Relaxed crystal structures

CuNi3O4 (Pm-3m), relaxed in r2SCAN+U:
{"group": "Pm-3m", "cell": {"a": 4.184}, "sites": [["Cu", "1a", 0, 0, 0], ["Ni", "3c", 0, 0.5, 0.5], ["O", "1b", 0.5, 0.5, 0.5], ["O", "3d", 0.5, 0, 0]]}

CuNi4O5 (I4/m), relaxed in r2SCAN+U:
{"group": "I4/m", "cell": {"a": 6.662, "c": 4.154}, "sites": [["Cu", "2a", 0, 0, 0], ["Ni", "8h", 0.3985, 0.1994, 0], ["O", "8h", 0.3035, 0.8978, 0], ["O", "2b", 0, 0, 0.5]]}

Ni2SiO4 (Cmmm), relaxed in r2SCAN+U:
{"group": "Cmmm", "cell": {"a": 6.026, "b": 8.175, "c": 2.767}, "sites": [["Si", "2a", 0, 0, 0], ["Ni", "4f", 0.25, 0.25, 0.5], ["O", "4h", 0.1984, 0, 0.5], ["O", "4i", 0, 0.2161, 0]]}
